Relaxed structures from a DFT study of the Σ3 (44-5)/(-2-27)[1-10] asymmetric tilt grain boundary in fcc Rh

They can include metastable forms and reference structures, such as a clean host or a free molecule. Learned potentials proposed many of the starting structures, and made any amorphous part.

One form of the boundary (Rh130), relaxed in r2SCAN:
130
Lattice="2.6874 0 0 0 20.2898 0.0185 0 2.0444 33.2756" pbc="T T T"
Rh 2.016 11.306 0.166
Rh 0.672 13.61 0.388
Rh 2.016 15.908 0.599
Rh 0.672 18.239 0.914
Rh 2.016 0.27 1.108
Rh 0.672 2.588 1.362
Rh 2.016 4.902 1.698
Rh 0.672 7.194 1.852
Rh 2.016 9.515 2.116
Rh 0.672 11.836 2.457
Rh 2.016 14.13 2.633
Rh 0.672 16.45 2.872
Rh 2.016 18.779 3.173
Rh 0.672 0.784 3.325
Rh 2.016 3.124 3.642
Rh 0.672 5.436 4.034
Rh 2.016 7.713 4.066
Rh 0.672 10.048 4.394
Rh 2.016 12.371 4.785
Rh 0.672 14.658 4.853
Rh 2.016 17.021 5.141
Rh 2.016 1.312 5.509
Rh 0.672 19.34 5.486
Rh 0.672 3.616 5.947
Rh 0.672 8.217 6.242
Rh 2.016 5.929 6.502
Rh 2.016 10.522 6.687
Rh 2.016 15.23 7.017
Rh 0.672 12.849 7.222
Rh 0.672 17.518 7.381
Rh 0.672 1.501 7.691
Rh 2.016 3.836 8.219
Rh 2.016 8.318 8.43
Rh 2.016 19.547 8.569
Rh 0.672 10.676 8.95
Rh 0.672 14.873 9.139
Rh 0.672 6.045 9.202
Rh 2.016 1.695 9.875
Rh 0.672 17.493 9.924
Rh 2.016 12.793 10.012
Rh 0.672 8.588 10.613
Rh 2.016 4.183 10.75
Rh 0.672 19.99 10.932
Rh 2.016 15.58 11.246
Rh 0.672 11.036 11.518
Rh 2.016 6.622 11.684
Rh 0.672 2.241 12.055
Rh 2.016 18.047 12.193
Rh 0.672 13.55 12.366
Rh 2.016 9.128 12.818
Rh 0.672 4.707 13.003
Rh 2.016 20.528 13.215
Rh 0.672 16.074 13.491
Rh 2.016 11.63 13.735
Rh 0.672 7.163 14.008
Rh 2.016 2.74 14.293
Rh 0.672 18.567 14.468
Rh 2.016 14.107 14.688
Rh 0.672 9.672 15.046
Rh 2.016 5.219 15.278
Rh 0.672 21.061 15.496
Rh 2.016 16.61 15.74
Rh 0.672 12.162 15.984
Rh 2.016 7.713 16.288
Rh 0.672 3.264 16.546
Rh 2.016 19.101 16.727
Rh 0.672 14.651 16.986
Rh 2.016 10.203 17.29
Rh 0.672 5.755 17.534
Rh 2.016 1.304 17.777
Rh 0.672 17.145 17.996
Rh 2.016 12.692 18.228
Rh 0.672 8.257 18.586
Rh 2.016 3.798 18.806
Rh 0.672 19.624 18.981
Rh 2.016 15.201 19.266
Rh 0.672 10.734 19.538
Rh 2.016 6.291 19.783
Rh 0.672 1.837 20.058
Rh 2.016 17.657 20.271
Rh 0.672 13.237 20.456
Rh 2.016 8.814 20.908
Rh 0.672 4.318 21.081
Rh 2.016 20.123 21.219
Rh 0.672 15.743 21.59
Rh 2.016 11.328 21.756
Rh 0.672 6.785 22.027
Rh 2.016 2.374 22.342
Rh 0.672 18.181 22.524
Rh 2.016 13.777 22.661
Rh 2.016 4.871 23.35
Rh 0.672 9.572 23.261
Rh 0.672 20.669 23.399
Rh 2.016 7.491 24.135
Rh 2.016 16.32 24.072
Rh 2.016 11.689 24.323
Rh 0.672 2.817 24.704
Rh 0.672 14.047 24.843
Rh 0.672 18.529 25.055
Rh 2.016 20.863 25.582
Rh 2.016 4.846 25.893
Rh 2.016 9.516 26.052
Rh 0.672 7.135 26.257
Rh 0.672 11.843 26.587
Rh 0.672 16.436 26.772
Rh 2.016 14.148 27.032
Rh 2.016 18.749 27.327
Rh 2.016 3.025 27.788
Rh 0.672 21.052 27.764
Rh 0.672 5.344 28.132
Rh 2.016 7.707 28.421
Rh 0.672 9.994 28.488
Rh 2.016 12.317 28.88
Rh 0.672 14.652 29.208
Rh 2.016 16.929 29.239
Rh 0.672 19.24 29.632
Rh 2.016 21.581 29.949
Rh 0.672 3.585 30.101
Rh 2.016 5.914 30.401
Rh 0.672 8.234 30.64
Rh 2.016 10.529 30.816
Rh 0.672 12.85 31.158
Rh 2.016 15.17 31.421
Rh 0.672 17.462 31.576
Rh 2.016 19.776 31.912
Rh 0.672 22.094 32.166
Rh 2.016 4.126 32.359
Rh 0.672 6.457 32.675
Rh 2.016 8.755 32.886
Rh 0.672 11.058 33.108

One form of the boundary (Rh130), relaxed in r2SCAN:
130
Lattice="2.6874 0 0 0 20.2898 0.0006 0 -4.9234 33.3565" pbc="T T T"
Rh 0.672 11.309 0.117
Rh 2.016 13.628 0.351
Rh 0.672 15.94 0.569
Rh 2.016 18.252 0.85
Rh 0.672 0.258 1.159
Rh 2.016 2.559 1.412
Rh 0.672 4.885 1.677
Rh 2.016 7.206 1.938
Rh 0.672 9.522 2.127
Rh 2.016 11.847 2.365
Rh 0.672 14.16 2.621
Rh 2.016 16.449 2.816
Rh 0.672 18.771 3.128
Rh 2.016 0.787 3.468
Rh 0.672 3.089 3.665
Rh 2.016 5.424 3.932
Rh 0.672 7.758 4.211
Rh 2.016 10.055 4.357
Rh 0.672 12.423 4.627
Rh 2.016 14.717 4.917
Rh 0.672 16.96 5.034
Rh 2.016 19.252 5.434
Rh 0.672 1.282 5.794
Rh 2.016 3.59 5.886
Rh 0.672 5.981 6.187
Rh 2.016 8.331 6.532
Rh 0.672 10.691 6.531
Rh 2.016 12.989 6.878
Rh 2.016 17.216 7.24
Rh 0.672 -0.634 7.709
Rh 0.672 4.136 8.058
Rh 0.672 14.993 8.11
Rh 2.016 1.723 8.169
Rh 2.016 6.423 8.408
Rh 2.016 10.186 8.625
Rh 2.016 12.82 9.423
Rh 0.672 17.56 9.449
Rh 0.672 8.249 9.773
Rh 2.016 -0.371 9.977
Rh 2.016 3.706 10.168
Rh 2.016 15.368 10.428
Rh 0.672 10.859 10.755
Rh 2.016 6.268 11.009
Rh 0.672 1.689 11.164
Rh 0.672 13.349 11.683
Rh 2.016 17.788 11.655
Rh 2.016 8.854 12.012
Rh 0.672 4.371 12.316
Rh 2.016 -0.087 12.593
Rh 0.672 15.785 12.743
Rh 2.016 11.367 13.017
Rh 0.672 6.878 13.26
Rh 2.016 2.401 13.5
Rh 0.672 -2.013 13.863
Rh 2.016 13.827 13.989
Rh 0.672 9.385 14.261
Rh 2.016 4.93 14.562
Rh 0.672 0.482 14.823
Rh 2.016 16.293 15.025
Rh 0.672 11.87 15.293
Rh 2.016 7.419 15.537
Rh 0.672 2.968 15.783
Rh 2.016 -1.472 16.093
Rh 0.672 14.343 16.277
Rh 2.016 9.902 16.538
Rh 0.672 5.465 16.819
Rh 2.016 1.024 17.079
Rh 0.672 16.839 17.263
Rh 2.016 12.399 17.574
Rh 0.672 7.948 17.819
Rh 2.016 3.497 18.064
Rh 0.672 -0.925 18.331
Rh 2.016 14.885 18.534
Rh 0.672 10.438 18.795
Rh 2.016 5.982 19.095
Rh 0.672 1.54 19.368
Rh 2.016 17.38 19.493
Rh 0.672 12.966 19.857
Rh 2.016 8.489 20.097
Rh 0.672 4 20.34
Rh 2.016 -0.418 20.614
Rh 0.672 15.455 20.763
Rh 2.016 10.997 21.041
Rh 0.672 6.513 21.344
Rh 0.672 -2.421 21.702
Rh 2.016 2.019 21.673
Rh 2.016 13.678 22.193
Rh 0.672 9.1 22.348
Rh 2.016 4.508 22.601
Rh 0.672 0 22.929
Rh 0.672 11.661 23.188
Rh 0.672 15.738 23.38
Rh 2.016 7.118 23.584
Rh 2.016 -2.193 23.908
Rh 0.672 2.548 23.934
Rh 0.672 5.182 24.731
Rh 0.672 8.944 24.949
Rh 2.016 0.374 25.247
Rh 0.672 13.644 25.188
Rh 2.016 11.231 25.299
Rh 2.016 16.002 25.648
Rh 0.672 -1.849 26.116
Rh 0.672 2.378 26.479
Rh 2.016 4.676 26.826
Rh 0.672 7.037 26.825
Rh 2.016 9.386 27.17
Rh 0.672 11.778 27.471
Rh 2.016 14.086 27.562
Rh 0.672 -3.885 27.923
Rh 2.016 -1.593 28.323
Rh 0.672 0.65 28.44
Rh 2.016 2.944 28.729
Rh 0.672 5.312 29
Rh 2.016 7.609 29.145
Rh 0.672 9.943 29.425
Rh 2.016 12.278 29.692
Rh 0.672 14.58 29.889
Rh 2.016 -3.404 30.229
Rh 0.672 -1.082 30.541
Rh 2.016 1.207 30.736
Rh 0.672 3.52 30.991
Rh 2.016 5.845 31.23
Rh 0.672 8.161 31.418
Rh 2.016 10.482 31.679
Rh 0.672 12.808 31.944
Rh 2.016 15.109 32.198
Rh 0.672 -2.885 32.507
Rh 2.016 -0.573 32.788
Rh 0.672 1.739 33.006
Rh 2.016 4.059 33.239

One form of the boundary (Rh131), relaxed in r2SCAN:
131
Lattice="2.6874 0 0 0 20.2898 -0.0052 -1.3437 3.3047 33.418" pbc="T T T"
Rh 0.672 11.299 0.109
Rh 2.016 13.608 0.355
Rh 0.672 15.921 0.623
Rh 2.016 18.236 0.855
Rh 0.672 0.275 1.128
Rh 2.016 2.593 1.408
Rh 0.672 4.894 1.659
Rh 2.016 7.206 1.908
Rh 0.672 9.522 2.153
Rh 2.016 11.824 2.389
Rh 0.672 14.128 2.611
Rh 2.016 16.461 2.881
Rh 0.672 18.771 3.104
Rh 2.016 0.807 3.384
Rh 0.672 3.123 3.679
Rh 2.016 5.427 3.928
Rh 0.672 7.739 4.168
Rh 2.016 10.047 4.423
Rh 0.672 12.35 4.646
Rh 2.016 14.674 4.862
Rh 0.672 16.975 5.16
Rh 2.016 19.341 5.334
Rh 0.672 1.372 5.666
Rh 2.016 3.632 5.996
Rh 0.672 5.967 6.173
Rh 2.016 8.301 6.429
Rh 0.672 10.562 6.738
Rh 2.016 12.862 6.909
Rh 0.672 15.102 7.057
Rh 0.672 18.401 7.358
Rh 2.016 20.733 7.739
Rh 2.016 4.957 8.243
Rh 0.672 2.645 8.267
Rh 0.672 7.374 8.499
Rh 2.016 16.568 8.662
Rh 2.016 9.606 8.986
Rh 0.672 11.904 8.985
Rh 2.016 19.001 9.58
Rh 0.672 14.506 9.674
Rh 2.016 1.324 10.267
Rh 0.672 5.674 10.329
Rh 0.672 17.109 10.846
Rh 0.672 8.297 11.013
Rh 2.016 12.671 11.045
Rh 2.016 3.721 11.32
Rh 0.672 19.661 11.733
Rh 2.016 15.135 11.977
Rh 0.672 10.691 12.11
Rh 2.016 6.332 12.447
Rh 0.672 1.817 12.617
Rh 2.016 17.685 13.03
Rh 0.672 13.205 13.274
Rh 2.016 8.775 13.365
Rh 0.672 4.311 13.613
Rh 2.016 20.171 13.988
Rh 0.672 15.712 14.231
Rh 2.016 11.236 14.426
Rh 0.672 6.819 14.684
Rh 2.016 2.356 14.897
Rh 0.672 18.22 15.271
Rh 2.016 13.765 15.507
Rh 0.672 9.289 15.657
Rh 2.016 4.841 15.876
Rh 0.672 20.7 16.25
Rh 2.016 16.253 16.484
Rh 0.672 11.793 16.709
Rh -0.672 7.333 16.934
Rh 0.672 2.886 17.169
Rh -0.672 18.745 17.543
Rh 0.672 14.297 17.762
Rh -0.672 9.821 17.911
Rh 0.672 5.366 18.148
Rh -0.672 21.23 18.521
Rh 0.672 16.767 18.735
Rh -0.672 12.35 18.993
Rh 0.672 7.873 19.188
Rh -0.672 3.415 19.431
Rh 0.672 19.274 19.806
Rh 0.672 10.381 20.145
Rh -0.672 14.811 20.054
Rh -0.672 5.901 20.389
Rh 0.672 21.769 20.802
Rh -0.672 17.254 20.972
Rh 0.672 12.895 21.309
Rh -0.672 8.451 21.442
Rh 0.672 3.925 21.686
Rh -0.672 19.865 22.099
Rh -0.672 10.915 22.374
Rh 0.672 15.289 22.405
Rh 0.672 6.476 22.573
Rh 0.672 17.912 23.09
Rh -0.672 22.262 23.152
Rh 0.672 9.08 23.744
Rh -0.672 4.585 23.838
Rh 0.672 11.682 24.433
Rh -0.672 13.98 24.433
Rh -0.672 7.018 24.757
Rh 0.672 16.212 24.919
Rh -0.672 18.629 25.176
Rh 0.672 20.94 25.152
Rh -0.672 2.853 25.68
Rh 0.672 5.185 26.06
Rh 0.672 8.484 26.362
Rh -0.672 10.724 26.51
Rh 0.672 13.024 26.681
Rh -0.672 15.285 26.99
Rh 0.672 17.619 27.245
Rh -0.672 19.954 27.422
Rh 0.672 22.214 27.752
Rh -0.672 4.245 28.085
Rh 0.672 6.611 28.259
Rh -0.672 8.912 28.557
Rh 0.672 11.236 28.772
Rh -0.672 13.539 28.996
Rh 0.672 15.847 29.251
Rh -0.672 18.159 29.491
Rh 0.672 20.463 29.739
Rh -0.672 22.779 30.034
Rh 0.672 4.815 30.315
Rh -0.672 7.125 30.538
Rh 0.672 9.458 30.808
Rh -0.672 11.762 31.03
Rh 0.672 14.064 31.265
Rh -0.672 16.38 31.511
Rh 0.672 18.692 31.76
Rh -0.672 20.992 32.011
Rh 0.672 23.311 32.291
Rh -0.672 5.35 32.564
Rh 0.672 7.665 32.796
Rh -0.672 9.978 33.064
Rh 0.672 12.287 33.31

One form of the boundary (Rh131), relaxed in r2SCAN:
131
Lattice="2.6874 0 0 0 20.2898 -0.0009 -1.3437 3.3878 33.3823" pbc="T T T"
Rh 0 10.145 0
Rh 1.344 12.451 0.28
Rh 0 14.759 0.529
Rh 1.344 17.075 0.773
Rh 0 19.395 1.025
Rh 1.344 1.421 1.234
Rh 0 3.751 1.472
Rh 1.344 6.071 1.734
Rh 0 8.377 2.009
Rh 1.344 10.677 2.29
Rh 0 12.98 2.561
Rh 1.344 15.285 2.805
Rh 0 17.596 3.019
Rh 1.344 19.934 3.275
Rh 0 1.957 3.475
Rh 1.344 4.282 3.715
Rh 0 6.597 4
Rh 1.344 8.904 4.291
Rh 0 11.209 4.584
Rh 1.344 13.505 4.839
Rh 0 15.814 5.06
Rh 1.344 18.142 5.255
Rh 0 20.448 5.554
Rh 1.344 2.529 5.684
Rh 0 4.849 5.979
Rh 1.344 7.136 6.287
Rh 0 9.442 6.57
Rh 1.344 11.727 6.9
Rh 0 14.013 7.138
Rh 1.344 16.313 7.329
Rh 0 18.551 7.44
Rh 0 1.589 7.729
Rh 1.344 3.924 8.053
Rh 0 6.211 8.426
Rh 1.344 8.458 8.676
Rh 0 10.753 9.038
Rh 1.344 20.03 9.015
Rh 1.344 13.035 9.357
Rh 0 15.338 9.408
Rh 1.344 2.16 9.963
Rh 0 17.971 10.055
Rh 0 4.445 10.336
Rh 1.344 6.645 10.845
Rh 0 8.907 10.913
Rh 0 20.521 11.209
Rh 0 11.9 11.43
Rh 1.344 16.151 11.453
Rh 0 2.709 12.187
Rh 1.344 18.588 12.381
Rh 0 14.244 12.606
Rh 0 5.341 12.85
Rh 1.344 9.959 12.798
Rh 1.344 21.088 13.405
Rh 0 16.693 13.71
Rh 0 7.87 13.79
Rh 1.344 12.319 13.781
Rh 1.344 3.413 14.287
Rh 0 19.167 14.64
Rh 1.344 14.767 14.917
Rh 1.344 5.922 15.122
Rh 0 10.35 15.056
Rh 0 21.714 15.592
Rh 1.344 17.252 15.976
Rh 0 12.81 16.075
Rh 1.344 8.375 16.179
Rh 0 3.943 16.512
Rh 1.344 19.733 16.87
Rh 0 15.301 17.204
Rh 1.344 10.866 17.308
Rh 0 6.424 17.407
Rh 1.344 1.962 17.791
Rh 1.344 13.326 18.326
Rh 0 17.754 18.26
Rh 0 8.909 18.466
Rh 1.344 4.509 18.742
Rh 0 20.263 19.095
Rh 0 11.357 19.601
Rh 1.344 15.806 19.592
Rh 1.344 6.983 19.672
Rh 0 2.588 19.977
Rh 1.344 18.335 20.533
Rh 0 13.717 20.585
Rh 1.344 9.432 20.777
Rh 0 5.088 21.002
Rh 1.344 20.967 21.195
Rh 0 7.525 21.929
Rh 1.344 11.776 21.953
Rh 1.344 3.156 22.174
Rh 1.344 14.769 22.47
Rh 0 17.031 22.537
Rh 1.344 19.231 23.047
Rh 1.344 5.705 23.327
Rh 0 21.516 23.419
Rh 1.344 8.338 23.974
Rh 0 10.641 24.025
Rh 1.344 12.923 24.345
Rh 0 3.646 24.367
Rh 0 15.218 24.707
Rh 1.344 17.466 24.956
Rh 0 19.752 25.329
Rh 1.344 22.087 25.653
Rh 1.344 5.125 25.943
Rh 0 7.363 26.054
Rh 1.344 9.663 26.244
Rh 0 11.949 26.482
Rh 1.344 14.235 26.812
Rh 0 16.54 27.095
Rh 1.344 18.827 27.403
Rh 0 21.147 27.698
Rh 1.344 3.228 27.828
Rh 0 5.534 28.127
Rh 1.344 7.862 28.322
Rh 0 10.171 28.543
Rh 1.344 12.467 28.798
Rh 0 14.772 29.091
Rh 1.344 17.079 29.383
Rh 0 19.394 29.668
Rh 1.344 21.719 29.908
Rh 0 3.742 30.107
Rh 1.344 6.08 30.363
Rh 0 8.391 30.578
Rh 1.344 10.696 30.821
Rh 0 12.999 31.093
Rh 1.344 15.299 31.373
Rh 0 17.605 31.649
Rh 1.344 19.925 31.91
Rh 0 22.255 32.149
Rh 1.344 4.281 32.357
Rh 0 6.601 32.61
Rh 1.344 8.917 32.854
Rh 0 11.225 33.102
